Relaxed structures from a DFT study of Fe on Al's site in Al2O3 (R-3c)

They can include metastable forms and reference structures, such as a clean host or a free molecule. Learned potentials proposed many of the starting structures, and made any amorphous part.

A periodic cell (Al75FeO114, charge -2, net moment 3 μB), relaxed in HSE06:
190
Lattice="4.7596 10.9917 -4.3321 7.1393 -9.6178 -4.3321 -11.8989 -1.374 -4.3321" pbc="T T T"
Al -0.006 -0.003 -11.074
Al -0.013 -2.742 -10.583
Al -2.378 1.36 -10.583
Al 2.381 1.372 -10.592
O -3.114 -5.395 -9.754
O -0.914 -4.157 -9.798
O -3.103 -2.871 -9.776
O -0.722 -1.252 -9.776
O -3.314 0.001 -9.776
O 1.47 0 -9.754
O 6.217 0.004 -9.751
O -0.703 1.287 -9.798
O 1.646 -2.857 -9.748
O 4.03 -1.256 -9.747
O 4.032 1.265 -9.749
O -3.108 2.853 -9.748
O 1.656 2.851 -9.747
O -0.926 4.119 -9.745
O -3.126 5.365 -9.737
Al -4.758 -5.496 -8.895
Al -0.002 -5.491 -8.907
Al 2.379 -1.372 -8.895
Al 7.14 -1.373 -8.906
Al -4.76 2.746 -8.895
Al -0.004 2.744 -8.907
Al 4.757 2.751 -8.905
Al -2.406 6.854 -8.901
Al -2.38 -1.374 -8.793
Al -4.759 -8.247 -8.423
Al -2.381 -4.128 -8.444
Al 2.368 -4.113 -8.41
Al -4.764 0.004 -8.444
Al 0.006 0.002 -8.444
Al 4.762 0.002 -8.423
Al 9.519 0 -8.439
Al -2.381 4.107 -8.41
Al 2.374 4.12 -8.427
Al -4.763 8.249 -8.421
O -1.594 -2.707 -7.708
O -3.927 -1.388 -7.708
O -1.618 -0.027 -7.708
O -3.83 -9.622 -7.591
O -6.413 -8.356 -7.588
O -1.65 -8.357 -7.582
O -4.033 -6.769 -7.58
O 0.727 -6.753 -7.579
O -6.22 -5.509 -7.585
O -1.461 -5.51 -7.592
O 3.3 -5.475 -7.56
O -4.038 -4.252 -7.591
O 0.725 -4.232 -7.578
O 5.494 -4.228 -7.577
O -6.407 -2.634 -7.578
O 3.121 -2.632 -7.585
O 7.869 -2.638 -7.589
O 0.942 -1.371 -7.591
O 5.684 -1.376 -7.588
O 10.443 -1.375 -7.599
O -6.421 -0.101 -7.592
O 3.119 -0.108 -7.58
O 7.867 -0.113 -7.599
O -4.043 1.501 -7.591
O 0.743 1.489 -7.592
O 5.488 1.494 -7.591
O 10.248 1.487 -7.599
O -1.457 2.743 -7.578
O 3.303 2.749 -7.582
O 8.06 2.748 -7.589
O -6.225 2.755 -7.58
O -4.04 4.019 -7.585
O 0.726 4.006 -7.579
O 5.485 4.014 -7.578
O -6.41 5.61 -7.588
O -1.668 5.595 -7.56
O 3.108 5.6 -7.58
O -3.845 6.872 -7.577
O -6.409 8.133 -7.589
O -1.66 8.126 -7.571
O -4.026 9.73 -7.578
O 0.907 6.842 -7.528
Al -7.136 -6.877 -6.73
Al -2.384 -6.869 -6.737
Al 2.374 -6.856 -6.726
Al -4.688 -2.707 -6.742
Al -0.072 -2.706 -6.742
Al 4.764 -2.742 -6.73
Al 9.519 -2.741 -6.742
Al -2.38 1.291 -6.742
Al -7.137 1.377 -6.737
Al 2.381 1.37 -6.737
Al 7.145 1.37 -6.742
Al -4.767 5.496 -6.73
Al -0.009 5.483 -6.726
Al 4.755 5.5 -6.738
Al -2.374 9.62 -6.738
Al 2.385 -9.607 -6.267
Al 0 -5.48 -6.264
Al 4.765 -5.497 -6.254
Al -7.125 -1.382 -6.264
Al 7.151 -1.366 -6.251
Al -9.521 2.748 -6.26
Al -0.014 2.74 -6.264
Al 4.761 2.75 -6.26
Al -2.382 6.875 -6.254
Al 2.368 6.868 -6.267
Al 7.136 6.865 -6.254
Al -4.769 -5.475 -6.245
Al 2.366 -1.393 -6.245
Al -4.737 2.745 -6.245
Fe -2.38 -1.374 -6.025
O 6.377 0.122 -5.466
O 4.033 -9.729 -5.42
O 1.645 -8.132 -5.402
O 6.414 -8.134 -5.419
O -0.918 -6.87 -5.418
O 3.841 -6.863 -5.403
O -3.11 -5.64 -5.409
O 1.653 -5.617 -5.407
O 6.417 -5.61 -5.414
O -5.573 -4.056 -5.409
O -0.724 -4.021 -5.414
O 4.056 -4.016 -5.405
O -3.455 -2.951 -5.362
O 1.539 -2.799 -5.409
O -8.071 -2.745 -5.407
O 6.222 -2.745 -5.416
O -10.244 -1.481 -5.402
O -5.5 -1.484 -5.414
O -0.476 -1.516 -5.362
O 4.035 -1.488 -5.413
O -7.87 0.109 -5.418
O 1.68 0.126 -5.409
O -3.208 0.345 -5.362
O -10.439 1.372 -5.417
O -5.709 1.391 -5.409
O -0.915 1.384 -5.414
O 3.843 1.382 -5.415
O -7.878 2.637 -5.415
O 1.65 2.64 -5.418
O 6.404 2.646 -5.422
O -3.105 2.732 -5.409
O -5.488 4.238 -5.413
O -0.721 4.24 -5.407
O 4.028 4.233 -5.417
O -3.31 5.52 -5.405
O 1.46 5.49 -5.402
O 6.212 5.492 -5.414
O -0.737 6.757 -5.403
O 4.027 6.756 -5.419
O 6.415 8.349 -5.403
O 1.65 8.357 -5.42
O 3.837 9.616 -5.42
Al 4.761 -8.245 -4.574
Al -2.377 -4.123 -4.586
Al 2.407 -4.137 -4.569
Al -9.515 0.001 -4.573
Al -4.762 -0.001 -4.586
Al 0 0.003 -4.586
Al 4.765 -0.001 -4.575
Al 2.379 4.118 -4.573
Al -2.38 4.153 -4.569
Al 4.758 8.243 -4.574
Al 2.378 -6.876 -4.089
Al -4.771 -2.792 -4.101
Al 0.044 -2.736 -4.101
Al 4.773 -2.742 -4.078
Al -7.138 1.38 -4.094
Al -2.412 1.406 -4.101
Al 2.384 1.37 -4.094
Al 0.006 5.497 -4.089
Al 4.757 5.497 -4.091
O -1.647 -2.865 -3.257
O -4.038 -1.263 -3.257
O -1.454 0.006 -3.257
O 3.102 5.38 -3.258
O 3.111 -5.392 -3.245
O 0.932 -4.127 -3.239
O 3.128 -2.868 -3.228
O 0.76 -1.262 -3.196
O -6.223 0.004 -3.248
O 3.307 -0.001 -3.246
O -4.047 1.289 -3.196
O 0.735 1.265 -3.248
O -1.652 2.87 -3.239
O 3.107 2.859 -3.25
O 0.92 4.117 -3.246
Al -2.38 -1.374 -2.437
Al 2.395 -1.376 -2.394
Al -0.001 2.742 -2.406
Al 0.007 -0.01 -1.935

A periodic cell (Al75FeO114, charge -1, net moment 4 μB), relaxed in HSE06:
190
Lattice="4.7596 10.9917 -4.3321 7.1393 -9.6178 -4.3321 -11.8989 -1.374 -4.3321" pbc="T T T"
Al -0.003 0 -11.074
Al -0.007 -2.743 -10.586
Al -2.379 1.367 -10.588
Al 2.381 1.372 -10.591
O -3.11 -5.389 -9.751
O -0.917 -4.139 -9.773
O -3.102 -2.864 -9.764
O -0.726 -1.255 -9.765
O -3.312 0 -9.768
O 1.465 0 -9.751
O 6.218 0.002 -9.751
O -0.711 1.28 -9.782
O 1.649 -2.858 -9.748
O 4.031 -1.259 -9.748
O 4.032 1.263 -9.749
O -3.109 2.856 -9.749
O 1.655 2.852 -9.747
O -0.926 4.12 -9.748
O -3.12 5.373 -9.743
Al -4.757 -5.496 -8.901
Al -0.001 -5.492 -8.905
Al -2.381 -1.366 -8.853
Al 2.38 -1.373 -8.901
Al 7.139 -1.375 -8.905
Al -4.761 2.746 -8.902
Al -0.001 2.747 -8.908
Al 4.758 2.749 -8.905
Al -2.397 6.861 -8.904
Al -4.759 -8.246 -8.424
Al -2.377 -4.12 -8.433
Al 2.376 -4.118 -8.418
Al -4.766 -0.003 -8.438
Al 0.004 0.006 -8.437
Al 4.762 0.001 -8.424
Al 9.519 -0.001 -8.43
Al -2.382 4.119 -8.42
Al 2.376 4.115 -8.425
Al -4.762 8.248 -8.421
O -1.61 -2.669 -7.65
O -3.911 -1.404 -7.674
O -1.634 -0.035 -7.675
O -3.832 -9.62 -7.588
O -6.413 -8.356 -7.588
O -1.652 -8.355 -7.581
O -4.033 -6.766 -7.581
O 0.726 -6.755 -7.579
O -6.22 -5.505 -7.586
O -1.46 -5.502 -7.586
O 3.302 -5.487 -7.573
O -4.035 -4.249 -7.588
O 0.73 -4.234 -7.58
O 5.492 -4.232 -7.58
O -6.416 -2.638 -7.58
O 3.118 -2.634 -7.586
O 7.869 -2.637 -7.585
O 0.936 -1.37 -7.587
O 5.684 -1.376 -7.587
O 10.443 -1.375 -7.591
O -6.418 -0.106 -7.587
O 3.116 -0.11 -7.581
O 7.867 -0.113 -7.592
O -4.04 1.493 -7.587
O 0.739 1.49 -7.587
O 5.489 1.491 -7.589
O 10.248 1.487 -7.593
O 3.304 2.747 -7.581
O 8.06 2.748 -7.587
O -6.221 2.752 -7.58
O -1.455 2.754 -7.582
O -4.036 4.015 -7.585
O 0.728 4.006 -7.579
O 5.486 4.012 -7.58
O -6.41 5.609 -7.585
O -1.661 5.601 -7.57
O 3.107 5.6 -7.58
O -3.841 6.872 -7.58
O -6.41 8.133 -7.585
O -1.655 8.128 -7.577
O -4.027 9.73 -7.579
O 0.912 6.847 -7.544
Al -2.379 1.358 -6.751
Al -7.139 -6.874 -6.737
Al -2.383 -6.87 -6.737
Al 2.375 -6.861 -6.731
Al -4.74 -2.742 -6.74
Al -0.017 -2.731 -6.735
Al 4.764 -2.746 -6.736
Al 9.52 -2.744 -6.74
Al -7.138 1.376 -6.738
Al 2.383 1.371 -6.738
Al 7.142 1.372 -6.743
Al -4.764 5.497 -6.736
Al -0.007 5.485 -6.729
Al 4.757 5.498 -6.738
Al -2.377 9.618 -6.739
Al 2.383 -9.611 -6.258
Al -4.766 -5.489 -6.252
Al -0.003 -5.488 -6.26
Al 4.763 -5.497 -6.257
Al -7.131 -1.376 -6.261
Al 2.378 -1.384 -6.253
Al 7.146 -1.369 -6.254
Al -9.52 2.749 -6.258
Al -4.751 2.75 -6.253
Al -0.002 2.741 -6.261
Al 4.761 2.749 -6.259
Al -2.38 6.872 -6.257
Al 2.371 6.868 -6.259
Al 7.136 6.868 -6.257
Fe -2.405 -1.359 -6.149
O 4.033 -9.73 -5.419
O 1.648 -8.132 -5.408
O 6.413 -8.134 -5.419
O -0.921 -6.871 -5.416
O 3.839 -6.866 -5.41
O -3.112 -5.633 -5.41
O 1.651 -5.613 -5.412
O 6.415 -5.61 -5.416
O -5.545 -4.039 -5.418
O -0.73 -4.017 -5.414
O 4.045 -4.014 -5.411
O -3.406 -2.899 -5.373
O 1.507 -2.78 -5.418
O -8.067 -2.744 -5.411
O 6.22 -2.747 -5.416
O -10.245 -1.482 -5.406
O -5.49 -1.482 -5.416
O -0.562 -1.509 -5.366
O 4.034 -1.489 -5.415
O -7.868 0.112 -5.415
O 1.675 0.12 -5.411
O 6.387 0.118 -5.449
O -3.17 0.256 -5.373
O -10.44 1.373 -5.417
O -5.697 1.387 -5.411
O -0.917 1.373 -5.418
O 3.842 1.379 -5.415
O -7.874 2.638 -5.414
O 1.653 2.637 -5.415
O 6.407 2.642 -5.419
O -3.104 2.688 -5.419
O -5.488 4.237 -5.414
O -0.724 4.234 -5.411
O 4.03 4.233 -5.416
O -3.306 5.508 -5.411
O 1.459 5.491 -5.405
O 6.214 5.493 -5.415
O -0.734 6.756 -5.407
O 4.028 6.757 -5.417
O 1.65 8.357 -5.417
O 6.414 8.352 -5.408
O 3.837 9.616 -5.418
Al 4.76 -8.244 -4.574
Al -2.381 -4.139 -4.57
Al 2.394 -4.131 -4.572
Al -9.517 0.001 -4.573
Al -4.777 0.009 -4.566
Al 0.019 0.002 -4.572
Al 4.762 -0.002 -4.575
Al -2.379 4.138 -4.573
Al 2.38 4.12 -4.572
Al 4.759 8.243 -4.573
Al 2.378 -6.873 -4.09
Al -4.764 -2.78 -4.095
Al 0.022 -2.739 -4.092
Al 4.764 -2.748 -4.087
Al -7.143 1.381 -4.092
Al -2.395 1.392 -4.094
Al 2.388 1.374 -4.092
Al 0.005 5.496 -4.089
Al 4.758 5.497 -4.091
O -1.652 -2.865 -3.252
O -4.033 -1.263 -3.258
O -1.455 0.001 -3.256
O 3.106 5.382 -3.253
O 3.108 -5.389 -3.248
O 0.927 -4.124 -3.244
O 3.118 -2.865 -3.239
O 0.752 -1.26 -3.214
O -6.222 0.005 -3.248
O 3.306 0.001 -3.247
O -4.042 1.279 -3.219
O 0.735 1.264 -3.249
O -1.651 2.864 -3.245
O 3.109 2.861 -3.249
O 0.922 4.119 -3.247
Al -2.379 -1.376 -2.421
Al 2.392 -1.375 -2.397
Al 0.001 2.745 -2.406
Al 0.006 -0.007 -1.928

A periodic cell (Al75FeO114, net moment 5 μB), relaxed in HSE06:
190
Lattice="4.7596 10.9917 -4.3321 7.1393 -9.6178 -4.3321 -11.8989 -1.374 -4.3321" pbc="T T T"
Al 0 0 -11.072
Al -0.004 -2.749 -10.584
Al -2.379 1.378 -10.584
Al 2.382 1.371 -10.584
O -3.106 -5.384 -9.746
O -0.922 -4.124 -9.743
O -3.11 -2.861 -9.746
O 1.65 -2.86 -9.749
O -0.729 -1.261 -9.749
O 4.032 -1.263 -9.746
O -3.302 0.001 -9.749
O 1.457 -0.001 -9.749
O 6.215 0.002 -9.746
O -0.727 1.262 -9.749
O 4.032 1.264 -9.743
O -3.11 2.86 -9.743
O 1.651 2.859 -9.749
O -0.922 4.123 -9.746
O -3.11 5.381 -9.746
Al -4.757 -5.486 -8.905
Al 0.001 -5.496 -8.904
Al -2.381 -1.374 -8.905
Al 2.381 -1.375 -8.905
Al 7.13 -1.377 -8.905
Al -4.76 2.747 -8.904
Al 0 2.749 -8.905
Al 4.759 2.748 -8.904
Al -2.372 6.863 -8.905
Al -4.767 -8.228 -8.417
Al -2.377 -4.122 -8.422
Al 2.379 -4.122 -8.423
Al -4.759 0 -8.423
Al 0 0 -8.425
Al 4.758 0.002 -8.422
Al 9.509 -0.015 -8.416
Al -2.381 4.12 -8.422
Al 2.38 4.121 -8.423
Al -4.742 8.242 -8.416
O -3.838 -9.617 -7.588
O -1.647 -8.353 -7.58
O -6.417 -8.349 -7.567
O -4.029 -6.754 -7.579
O 0.73 -6.756 -7.58
O -6.215 -5.494 -7.579
O -1.457 -5.497 -7.58
O 3.301 -5.494 -7.58
O -4.029 -4.233 -7.582
O 0.728 -4.234 -7.583
O 5.487 -4.232 -7.584
O -6.408 -2.636 -7.584
O -1.651 -2.636 -7.583
O 3.109 -2.635 -7.584
O 7.865 -2.636 -7.579
O -3.837 -1.375 -7.584
O 0.923 -1.374 -7.586
O 5.68 -1.373 -7.582
O 10.439 -1.383 -7.567
O -6.408 -0.112 -7.58
O -1.652 -0.113 -7.586
O 3.108 -0.112 -7.584
O 7.864 -0.112 -7.579
O -4.031 1.487 -7.583
O 0.728 1.486 -7.586
O 5.489 1.486 -7.58
O 10.247 1.485 -7.588
O -6.216 2.746 -7.58
O -1.458 2.747 -7.584
O 3.303 2.747 -7.583
O 8.057 2.75 -7.58
O -4.032 4.01 -7.58
O 0.728 4.01 -7.584
O 5.486 4.01 -7.58
O -6.411 5.602 -7.58
O -1.651 5.606 -7.582
O 3.107 5.606 -7.58
O -3.835 6.866 -7.579
O 0.921 6.867 -7.584
O -6.41 8.132 -7.588
O -1.65 8.129 -7.579
O -4.022 9.732 -7.567
Al -7.142 -6.865 -6.734
Al -2.378 -6.869 -6.736
Al 2.38 -6.868 -6.738
Al 9.516 -2.753 -6.734
Al -4.758 -2.747 -6.74
Al 0.001 -2.747 -6.743
Al 4.758 -2.747 -6.74
Al -7.138 1.373 -6.738
Al -2.379 1.373 -6.743
Al 2.378 1.374 -6.743
Al 7.137 1.375 -6.736
Al -4.759 5.494 -6.736
Al 0 5.494 -6.74
Al 4.758 5.495 -6.738
Al -2.374 9.617 -6.734
Al 2.379 -9.615 -6.258
Al -4.758 -5.496 -6.257
Al -0.001 -5.495 -6.258
Al 4.759 -5.493 -6.256
Al -7.137 -1.375 -6.256
Al -2.379 -1.373 -6.258
Al 2.378 -1.374 -6.258
Al 7.139 -1.373 -6.257
Al -9.516 2.747 -6.259
Al -4.759 2.748 -6.258
Al 0 2.747 -6.258
Al 4.759 2.747 -6.258
Al -2.381 6.869 -6.257
Al 2.377 6.868 -6.256
Al 7.137 6.868 -6.258
O 4.033 -9.73 -5.418
O 1.65 -8.131 -5.414
O 6.369 -8.054 -5.391
O -0.922 -6.87 -5.415
O 3.828 -6.863 -5.412
O -3.107 -5.609 -5.415
O 1.648 -5.607 -5.414
O 6.413 -5.584 -5.418
O -5.483 -4.012 -5.415
O -0.73 -4.012 -5.416
O 4.032 -4.009 -5.416
O -8.043 -2.762 -5.418
O 1.46 -2.757 -5.427
O -3.301 -2.747 -5.416
O 6.216 -2.743 -5.415
O -10.16 -1.489 -5.391
O -5.487 -1.487 -5.416
O -0.726 -1.489 -5.423
O 4.03 -1.485 -5.416
O -7.857 0.116 -5.412
O -3.117 0.114 -5.428
O 1.652 0.116 -5.423
O 6.411 0.113 -5.415
O -10.443 1.373 -5.417
O -5.679 1.376 -5.414
O -0.927 1.373 -5.424
O 3.84 1.373 -5.416
O -7.867 2.636 -5.414
O -3.109 2.638 -5.416
O 1.657 2.643 -5.427
O 6.411 2.636 -5.415
O -5.488 4.234 -5.415
O -0.729 4.233 -5.416
O 4.032 4.23 -5.414
O -3.304 5.496 -5.415
O 1.456 5.496 -5.416
O 6.216 5.494 -5.414
O 4.029 6.747 -5.412
O -0.733 6.755 -5.415
O 1.629 8.346 -5.418
O 6.41 8.357 -5.417
O 3.791 9.543 -5.391
Al 4.733 -8.236 -4.557
Al -2.381 -4.123 -4.572
Al 2.381 -4.122 -4.575
Al -9.499 0.019 -4.557
Al -4.76 -0.001 -4.575
Al 0 0 -4.569
Al 4.761 -0.001 -4.573
Al -2.38 4.124 -4.572
Al 2.379 4.123 -4.575
Al 4.766 8.217 -4.557
Al 2.372 -6.864 -4.091
Al -4.762 -2.751 -4.093
Al 0 -2.756 -4.102
Al 4.763 -2.748 -4.093
Al -7.13 1.377 -4.091
Al -2.387 1.378 -4.102
Al 2.386 1.378 -4.102
Al -0.001 5.499 -4.093
Al 4.758 5.486 -4.091
O -1.652 -2.864 -3.25
O 3.115 -2.867 -3.251
O -4.04 -1.264 -3.251
O 0.765 -1.284 -3.293
O -1.494 -0.021 -3.294
O 3.307 0.002 -3.25
O 0.729 1.305 -3.294
O -1.655 2.863 -3.25
O 0.925 4.131 -3.251
O 3.106 -5.384 -3.247
O 0.922 -4.125 -3.25
O -6.216 0.001 -3.247
O -4.033 1.264 -3.25
O 3.111 2.861 -3.25
O 3.109 5.382 -3.247
Al -2.396 -1.384 -2.415
Al 2.396 -1.384 -2.415
Al 0 2.767 -2.415
Fe 0 0 -1.856

A periodic cell (Al75FeO114, charge +2, net moment 3 μB), relaxed in HSE06:
190
Lattice="4.7596 10.9917 -4.3321 7.1393 -9.6178 -4.3321 -11.8989 -1.374 -4.3321" pbc="T T T"
Al -0.001 0 -11.07
Al 0.004 -2.75 -10.573
Al -2.385 1.37 -10.573
Al 2.378 1.379 -10.573
O -0.925 -4.12 -9.753
O -3.106 -2.859 -9.757
O -0.729 -1.261 -9.756
O 4.027 -1.26 -9.757
O 1.455 0 -9.756
O -0.729 1.26 -9.756
O 4.029 1.26 -9.753
O -3.107 2.86 -9.753
O -0.924 4.118 -9.757
O -3.113 -5.385 -9.749
O 1.652 -2.859 -9.748
O -3.303 -0.003 -9.748
O 6.218 -0.003 -9.749
O 1.648 2.861 -9.748
O -3.109 5.387 -9.749
Al -4.757 -5.487 -8.902
Al -0.001 -5.494 -8.904
Al -2.382 -1.376 -8.908
Al 2.381 -1.375 -8.908
Al 7.129 -1.376 -8.902
Al -4.759 2.747 -8.904
Al -0.001 2.75 -8.908
Al 4.757 2.747 -8.904
Al -2.374 6.862 -8.902
Al -4.735 -8.202 -8.375
Al -2.382 -4.122 -8.424
Al 2.381 -4.125 -8.418
Al -4.764 -0.001 -8.418
Al -0.001 0 -8.427
Al 4.759 -0.002 -8.424
Al 9.469 0.001 -8.375
Al -2.38 4.123 -8.424
Al 2.38 4.125 -8.418
Al -4.737 8.2 -8.375
O -3.848 -9.615 -7.601
O -6.4 -8.376 -7.605
O -1.655 -8.352 -7.579
O 0.73 -6.756 -7.578
O -4.019 -6.742 -7.574
O -6.213 -5.505 -7.589
O -1.455 -5.491 -7.581
O 3.308 -5.502 -7.578
O -4.034 -4.23 -7.583
O 0.731 -4.232 -7.577
O 5.495 -4.243 -7.575
O -6.423 -2.638 -7.576
O -1.654 -2.634 -7.585
O 3.106 -2.639 -7.577
O 7.872 -2.628 -7.589
O -3.84 -1.372 -7.577
O 0.921 -1.372 -7.579
O 5.678 -1.378 -7.583
O 10.452 -1.354 -7.605
O -6.42 -0.115 -7.578
O -1.65 -0.112 -7.579
O 3.106 -0.115 -7.585
O 7.847 -0.109 -7.574
O -4.032 1.482 -7.577
O 0.727 1.484 -7.579
O 5.481 1.487 -7.581
O 10.249 1.475 -7.601
O -6.217 2.745 -7.578
O -1.455 2.748 -7.585
O 8.059 2.743 -7.579
O 3.298 2.75 -7.577
O -4.03 4.004 -7.581
O 0.731 4.01 -7.577
O 5.485 4.011 -7.578
O -6.407 5.608 -7.579
O -1.647 5.607 -7.583
O 3.11 5.617 -7.578
O -3.831 6.85 -7.574
O 0.925 6.88 -7.576
O -6.404 8.139 -7.601
O -1.662 8.132 -7.589
O -4.055 9.73 -7.605
Al -0.003 -2.75 -6.757
Al -2.381 1.377 -6.757
Al 2.382 1.373 -6.757
Al -7.138 -6.873 -6.742
Al -2.37 -6.858 -6.726
Al 2.376 -6.872 -6.737
Al 4.761 -2.752 -6.743
Al -4.765 -2.748 -6.743
Al 9.52 -2.745 -6.742
Al -7.141 1.377 -6.737
Al 7.122 1.377 -6.726
Al -4.756 5.48 -6.726
Al 0.001 5.499 -6.743
Al 4.761 5.494 -6.737
Al -2.385 9.617 -6.742
Al 2.364 -9.615 -6.256
Al -4.761 -5.491 -6.254
Al 0.002 -5.497 -6.257
Al 4.744 -5.497 -6.255
Al -7.134 -1.361 -6.255
Al -2.394 -1.379 -6.267
Al 2.39 -1.383 -6.267
Al 7.135 -1.377 -6.254
Al -4.763 2.746 -6.257
Al -9.51 2.759 -6.256
Al 0.001 2.761 -6.267
Al 4.758 2.751 -6.257
Al -2.376 6.868 -6.254
Al 2.387 6.858 -6.255
Al 7.143 6.856 -6.256
O 4.042 -9.747 -5.419
O 1.652 -8.132 -5.412
O -0.924 -6.868 -5.412
O 3.843 -6.883 -5.413
O -3.113 -5.608 -5.41
O 1.653 -5.607 -5.413
O 6.406 -5.645 -5.404
O -5.495 -4.007 -5.418
O -0.736 -4.009 -5.415
O 4.03 -4.013 -5.415
O 6.216 -2.755 -5.418
O -8.093 -2.726 -5.404
O -3.307 -2.747 -5.413
O 1.448 -2.733 -5.393
O -5.492 -1.484 -5.415
O -0.735 -1.49 -5.415
O 4.031 -1.489 -5.413
O -7.884 0.112 -5.413
O -3.093 0.111 -5.393
O 1.657 0.109 -5.415
O 6.411 0.109 -5.41
O -10.463 1.372 -5.419
O -5.684 1.371 -5.413
O -0.924 1.381 -5.415
O 3.838 1.368 -5.415
O -7.87 2.634 -5.412
O -3.105 2.641 -5.415
O 1.641 2.622 -5.393
O 6.408 2.634 -5.412
O -5.487 4.233 -5.412
O -0.727 4.236 -5.413
O 4.028 4.236 -5.413
O -3.301 5.498 -5.41
O 1.459 5.497 -5.415
O 6.215 5.497 -5.412
O -0.724 6.761 -5.418
O 4.038 6.77 -5.413
O 1.684 8.371 -5.404
O 6.419 8.374 -5.419
Al -0.001 0 -4.684
Al -2.395 -4.126 -4.576
Al 2.382 -4.125 -4.573
Al -4.765 -0.001 -4.573
Al 4.769 -0.011 -4.576
Al -2.377 4.136 -4.576
Al 2.38 4.126 -4.573
Al 4.714 -8.26 -4.545
Al -9.512 0.046 -4.545
Al 4.794 8.213 -4.545
Al 2.369 -6.868 -4.087
Al -4.77 -2.751 -4.098
Al -0.025 -2.788 -4.117
Al 4.766 -2.755 -4.098
Al -7.133 1.381 -4.087
Al -2.404 1.414 -4.117
Al 2.425 1.373 -4.117
Al 0.001 5.505 -4.098
Al 4.761 5.486 -4.087
O 3.113 -2.868 -3.251
O -4.042 -1.263 -3.251
O 0.926 4.131 -3.251
O 3.108 -5.387 -3.249
O 0.922 -4.113 -3.244
O -1.646 -2.845 -3.24
O 0.74 -1.23 -3.248
O -6.221 0.001 -3.249
O -1.437 -0.027 -3.248
O 3.286 -0.003 -3.241
O -4.024 1.257 -3.244
O 0.694 1.257 -3.248
O -1.642 2.847 -3.24
O 3.099 2.855 -3.244
O 3.11 5.386 -3.249
Al -2.435 -1.403 -2.408
Al 2.431 -1.406 -2.408
Al 0.001 2.809 -2.408
Fe -0.001 0 -2.002
O -0.851 -1.331 -1.143
O 1.577 -0.071 -1.143
O -0.729 1.402 -1.143
